Relaxed crystal structures

NaBC4O8 (Cmcm), relaxed in r2SCAN:
{"group": "Cmcm", "cell": {"a": 8.075, "b": 10.302, "c": 7.794}, "sites": [["Na", "4c", 0, 0.068, 0.25], ["B", "4c", 0, 0.5671, 0.25], ["C", "8f", 0, 0.2247, 0.652], ["C", "8g", 0.0948, 0.3587, 0.25], ["O", "8f", 0, 0.1288, 0.5632], ["O", "8f", 0, 0.3465, 0.5997], ["O", "8g", 0.1458, 0.4801, 0.25], ["O", "8g", 0.1793, 0.2622, 0.25]]}

Na2C2O4 (P21/c), relaxed in r2SCAN:
{"group": "P2_1/c", "cell": {"a": 3.435, "b": 5.243, "c": 10.352, "beta": 92.43}, "sites": [["Na", "4e", 0.3001, 0.0567, 0.356], ["C", "4e", 0.1148, 0.0429, 0.0638], ["O", "4e", 0.1713, 0.8778, 0.1505], ["O", "4e", 0.2255, 0.2708, 0.0697]]}

Na2CO3 (C2), relaxed in r2SCAN:
{"group": "C2", "cell": {"a": 8.83, "b": 5.264, "c": 5.959, "beta": 102.77}, "sites": [["Na", "2a", 0, 0, 0], ["Na", "2b", 0, -0.0006, 0.5], ["Na", "4c", 0.1692, 0.4948, 0.7415], ["C", "4c", 0.1639, 0.5024, 0.2495], ["O", "4c", 0.1196, 0.2787, 0.2965], ["O", "4c", 0.0837, 0.6972, 0.283], ["O", "4c", 0.2876, 0.5311, 0.1714]]}

NaBC4O8 (I-42m), relaxed in r2SCAN:
{"group": "I-42m", "cell": {"a": 5.693, "c": 10.155}, "sites": [["Na", "2a", 0, 0, 0], ["B", "2b", 0, 0, 0.5], ["C", "8i", 0.0947, 0.0947, 0.7105], ["O", "8i", 0.1464, 0.1464, 0.5878], ["O", "8i", 0.1791, 0.1791, 0.809]]}

NaBC4O8 (P4/nbm), relaxed in r2SCAN:
{"group": "P4/nbm", "origin": 2, "cell": {"a": 5.965, "c": 9.008}, "sites": [["Na", "2a", 0.25, 0.25, 0], ["B", "2d", 0.75, 0.25, 0.5], ["C", "8m", 0.1589, 0.8411, 0.2597], ["O", "8m", 0.0718, 0.9282, 0.153], ["O", "8m", 0.1125, 0.8875, 0.3985]]}

B2C2O7 (R32), relaxed in r2SCAN:
{"group": "R32", "cell": {"a": 7.298, "c": 21.474}, "sites": [["B", "18f", 0.317, 0.0001, 0.0618], ["C", "6c", 0, 0, 0.0989], ["C", "6c", 0, 0, 0.2578], ["C", "6c", 0, 0, 0.4171], ["O", "9d", 0.2655, 0, 0], ["O", "18f", 0.2013, 0.0806, 0.1005], ["O", "18f", 0.5484, 0.1321, 0.0761], ["O", "18f", 0.2466, 0.781, 0.085]]}

Na2C2O4 (Fddd), relaxed in r2SCAN:
{"group": "Fddd", "origin": 1, "cell": {"a": 6.03, "b": 11.572, "c": 11.303}, "sites": [["Na", "16g", 0, 0, 0.3184], ["C", "16g", 0, 0, 0.0677], ["O", "32h", 0.1408, 0.0624, 0.8807]]}

Na2C2O4 (I41/amd), relaxed in r2SCAN:
{"group": "I4_1/amd", "origin": 2, "cell": {"a": 5.953, "c": 9.795}, "sites": [["Na", "8d", 0, 0, 0.5], ["C", "8e", 0, 0.75, 0.204], ["O", "16h", 0, 0.5618, 0.2629]]}

Na2C2O4 (I41/amd), relaxed in PBEsol:
{"group": "I4_1/amd", "origin": 2, "cell": {"a": 5.981, "c": 9.817}, "sites": [["Na", "8d", 0, 0, 0.5], ["C", "8e", 0, 0.75, 0.2038], ["O", "16h", 0, 0.5621, 0.2629]]}

Na2C2O4 (Fddd), relaxed in r2SCAN:
{"group": "Fddd", "origin": 1, "cell": {"a": 6.984, "b": 11.107, "c": 9.933}, "sites": [["Na", "16g", 0, 0, 0.3072], ["C", "16e", 0.1108, 0, 0], ["O", "32h", 0.1918, 0.0368, 0.8948]]}
